Relaxed surfaces of TaNb2O6 (P42/mnm)

Miller indices refer to the conventional cell with roughly a = 4.9 Å, c = 8.8 Å. A slab's termination, or an adsorbate's site, needn't be the most stable one. Unless it was free, the lattice is the bulk crystal's, which may come from another functional.

A (110) slab (24 Nb, 72 O and 12 Ta atoms), relaxed in r2SCAN:
108
Lattice="6.9617 0 0 0 17.6465 0 0 0 24.9279" pbc="T T F"
O 6.557 17.644 7.544
O 0.132 2.861 7.557
O 0.132 14.78 7.557
O 0.013 5.869 7.7
O 0.013 11.772 7.7
O 0.016 8.82 7.776
O 2.213 1.423 8.688
O 2.213 16.218 8.688
Nb 0.162 1.303 8.847
O 4.859 1.499 8.805
Ta 0.014 4.238 8.776
O 1.973 4.43 8.847
O 5.019 4.397 8.806
O 2.144 7.401 8.811
O 4.844 7.403 8.805
O 2.144 10.24 8.811
O 4.844 10.238 8.805
O 1.973 13.211 8.847
O 5.019 13.244 8.806
Ta 0.014 13.403 8.776
O 4.859 16.141 8.805
Nb 0.162 16.338 8.847
Nb 0.015 7.292 8.903
Nb 0.015 10.349 8.903
Nb 3.498 5.706 8.977
Nb 3.498 11.935 8.977
Ta 3.647 17.644 9.003
Nb 3.496 3.084 9.162
Ta 3.493 8.82 9.152
Nb 3.496 14.556 9.162
O 0.026 2.949 10.313
O 0.026 14.692 10.313
O 0.007 5.872 10.356
O 0.006 8.82 10.406
O 0.007 11.769 10.356
O 6.923 17.644 10.417
O 3.507 17.644 10.827
O 3.496 5.883 10.88
O 3.496 11.758 10.88
O 3.481 2.957 11.039
O 3.49 8.82 10.987
O 3.481 14.684 11.039
Nb 3.484 1.297 12.433
O 1.388 1.425 12.419
O 5.58 1.425 12.446
Nb 0.003 3.081 12.433
O 1.554 4.352 12.438
O 5.414 4.352 12.428
Ta 3.484 4.593 12.433
Nb 0.003 5.712 12.433
Nb 3.484 7.231 12.433
O 1.415 7.397 12.432
O 5.553 7.397 12.434
Ta 0.003 8.82 12.433
O 1.415 10.243 12.432
O 5.553 10.243 12.434
Nb 3.484 10.41 12.433
Nb 0.003 11.929 12.433
Ta 3.484 13.048 12.433
O 1.554 13.288 12.438
O 5.414 13.288 12.428
Nb 0.003 14.559 12.433
O 1.388 16.216 12.419
O 5.58 16.216 12.446
Nb 3.484 16.344 12.433
Ta 0.003 17.644 12.433
O 3.487 2.957 13.827
O 3.487 14.684 13.827
O 3.478 8.82 13.879
O 3.472 5.883 13.986
O 3.472 11.758 13.986
O 3.46 17.644 14.039
O 0.045 17.644 14.448
O 6.961 5.872 14.51
O 0 8.82 14.46
O 6.961 11.769 14.51
O 6.942 2.949 14.553
O 6.942 14.692 14.553
Nb 3.472 3.084 15.704
Ta 3.475 8.82 15.714
Nb 3.472 14.556 15.704
Nb 3.469 5.706 15.889
Nb 3.469 11.935 15.889
Ta 3.321 17.644 15.863
Nb 6.806 1.303 16.018
O 4.995 4.43 16.019
Nb 6.953 7.292 15.963
Nb 6.953 10.349 15.963
O 4.995 13.211 16.019
Nb 6.806 16.338 16.018
O 2.109 1.499 16.061
Ta 6.954 4.238 16.089
O 1.949 4.397 16.06
O 2.124 7.403 16.061
O 4.823 7.401 16.054
O 2.124 10.238 16.061
O 4.823 10.24 16.054
O 1.949 13.244 16.06
Ta 6.954 13.403 16.089
O 2.109 16.141 16.061
O 4.755 1.423 16.177
O 4.755 16.218 16.177
O 6.952 8.82 17.09
O 6.954 5.869 17.166
O 6.954 11.772 17.166
O 6.836 2.861 17.309
O 6.836 14.78 17.309
O 0.411 17.644 17.322

A (100) slab (12 Nb, 36 O and 6 Ta atoms), relaxed in r2SCAN:
54
Lattice="4.9227 0 0 0 8.8233 0 0 0 29.3748" pbc="T T F"
O 0.326 4.412 7.423
O 0.659 1.52 7.56
O 0.659 7.304 7.56
Ta 0.044 0 8.478
Nb 0.176 3.047 8.788
Nb 0.176 5.776 8.788
O 3.791 1.461 9.389
O 3.791 7.362 9.389
O 3.848 4.412 9.619
O 1.282 0 9.845
O 1.567 3.013 10.075
O 1.567 5.81 10.075
Nb 2.457 1.282 10.99
Nb 2.457 7.541 10.99
Ta 2.832 4.412 11.303
O 3.596 0 12.034
O 3.564 2.741 11.968
O 3.564 6.082 11.968
O 1.035 1.44 12.465
O 1.33 4.412 12.45
O 1.035 7.383 12.465
Nb 0.047 3.122 13.429
Nb 0.047 5.701 13.429
Ta 0.017 0 13.474
O 3.982 1.451 14.44
O 3.982 7.373 14.44
O 3.886 4.412 14.581
O 1.424 0 14.793
O 1.521 2.961 14.935
O 1.521 5.862 14.935
Nb 2.509 1.29 15.946
Ta 2.479 4.412 15.901
Nb 2.509 7.533 15.946
O 3.791 0 16.925
O 3.496 2.971 16.909
O 3.496 5.852 16.909
O 1.135 4.412 17.341
O 1.102 1.671 17.407
O 1.102 7.152 17.407
Ta 0.371 0 18.072
Nb 4.918 3.129 18.385
Nb 4.918 5.694 18.385
O 4.029 1.399 19.299
O 4.029 7.424 19.299
O 3.743 4.412 19.53
O 1.387 0 19.756
O 1.33 2.95 19.986
O 1.33 5.873 19.986
Nb 2.637 1.365 20.587
Nb 2.637 7.459 20.587
Ta 2.505 4.412 20.897
O 3.121 2.892 21.815
O 3.121 5.931 21.815
O 2.788 0 21.952

A (001) slab (8 Nb, 24 O and 4 Ta atoms), relaxed in r2SCAN:
36
Lattice="4.9227 0 0 0 4.9227 0 0 0 31.0228" pbc="T T F"
O 1.394 1.394 7.478
O 3.529 3.529 7.478
Nb 0 0 7.78
Ta 2.461 2.461 8.7
O 3.824 1.099 8.961
O 1.099 3.824 8.961
Nb 0 0 10.325
O 1.499 1.499 10.317
O 3.424 3.424 10.317
O 3.94 0.982 11.895
Nb 2.461 2.461 11.914
O 0.982 3.94 11.895
O 1.377 1.377 13.241
O 3.546 3.546 13.241
Ta 0 0 13.405
Nb 2.461 2.461 14.615
O 3.906 1.017 14.78
O 1.017 3.906 14.78
O 1.445 1.445 16.243
O 3.478 3.478 16.243
Nb 0 0 16.407
Ta 2.461 2.461 17.618
O 3.838 1.085 17.782
O 1.085 3.838 17.782
Nb 0 0 19.109
O 1.479 1.479 19.128
O 3.444 3.444 19.128
O 3.96 0.962 20.705
Nb 2.461 2.461 20.698
O 0.962 3.96 20.705
O 1.363 1.363 22.061
O 3.56 3.56 22.061
Ta 0 0 22.323
Nb 2.461 2.461 23.243
O 3.855 1.067 23.545
O 1.067 3.855 23.545

A (102) slab (16 Nb, 48 O and 8 Ta atoms), relaxed in r2SCAN:
72
Lattice="4.9227 0 0 0 13.2205 0 0 0 28.2371" pbc="T T F"
O 3.498 10.6 7.515
O 3.673 7.735 7.604
O 2.008 0.414 8.12
Nb 2.43 11.859 8.433
O 3.637 5.052 8.57
Ta 4.398 9.16 8.595
O 0.863 10.995 8.899
Nb 2.594 6.828 9.005
O 4.022 2.158 9.112
O 1.133 8.339 9.131
Nb 4.795 4.014 9.528
O 1.138 5.67 9.83
Ta 2.6 1.295 9.913
O 3.448 12.532 9.865
O 1.538 2.846 10.277
O 3.778 9.916 10.271
O 1.104 0.134 10.843
O 3.554 6.856 10.793
Nb 0.086 11.601 10.84
Nb 2.404 8.519 10.931
O 3.822 4.058 11.275
Ta 0.044 5.745 11.531
O 1.461 10.341 11.599
O 3.422 1.333 11.712
O 0.983 7.58 12.012
Nb 2.384 3.136 12.33
O 3.887 11.695 12.525
Nb 0.076 0.164 12.635
O 1.376 4.925 12.693
O 3.437 8.92 12.856
O 0.949 2.066 13.143
Ta 2.481 10.615 13.277
O 3.928 6.078 13.42
O 1.539 12.351 13.733
Nb 0.067 7.867 13.909
O 3.499 3.231 14.001
O 1.038 9.657 14.236
Nb 2.528 5.021 14.328
O 4 0.537 14.504
O 1.466 6.81 14.817
Ta 0.019 2.273 14.96
O 3.411 10.823 15.094
O 0.975 3.969 15.381
O 3.837 7.963 15.544
Nb 2.537 12.724 15.602
O 1.425 1.193 15.712
Nb 4.845 9.753 15.907
O 3.444 5.308 16.225
O 0.961 11.555 16.525
O 3.923 2.547 16.638
Ta 2.506 7.144 16.706
O 1.36 8.83 16.963
Nb 4.866 4.369 17.306
Nb 2.548 1.287 17.397
O 1.093 6.033 17.444
O 3.566 12.754 17.394
O 1.317 2.972 17.966
O 3.999 10.042 17.96
Ta 0.139 11.593 18.324
O 0.987 0.356 18.372
O 3.6 7.218 18.407
Nb 2.334 8.875 18.709
O 3.594 4.549 19.106
O 1.561 10.73 19.125
Nb 0.133 6.061 19.232
O 3.325 1.893 19.338
Ta 1.937 3.729 19.642
O 1.176 7.837 19.667
Nb 4.891 1.03 19.804
O 4.469 12.474 20.117
O 1.212 5.153 20.633
O 1.037 2.288 20.722
